Relaxed surfaces of Mo2S7 (P3)

Miller indices refer to the conventional cell with roughly a = 6.4 Å, c = 10.3 Å. A slab's termination, or an adsorbate's site, needn't be the most stable one. Unless it was free, the lattice is the bulk crystal's, which may come from another functional.

A (0001) slab (4 Mo and 14 S atoms), relaxed in r2SCAN+rVV10 with the first 4 atoms held:
18
Lattice="6.3979 0 0 -3.199 5.5408 0 0 0 21.6612" pbc="T T F"
S 0 0 11.274
S -1.595 2.777 11.273
S 1.592 2.771 11.273
S 0.004 5.534 11.273
S 0.374 1.817 7.248
S -1.812 4.309 7.248
S 1.438 4.956 7.248
S 1.759 0.586 8.128
S 5.011 1.23 8.128
S 2.827 3.725 8.128
Mo 1.599 0.921 12.82
Mo 4.801 0.924 12.82
Mo 0 3.694 12.826
Mo 3.197 3.696 12.82
S 0 0 14.369
S 3.2 0.002 14.368
S 1.6 2.768 14.368
S 4.796 2.771 14.368
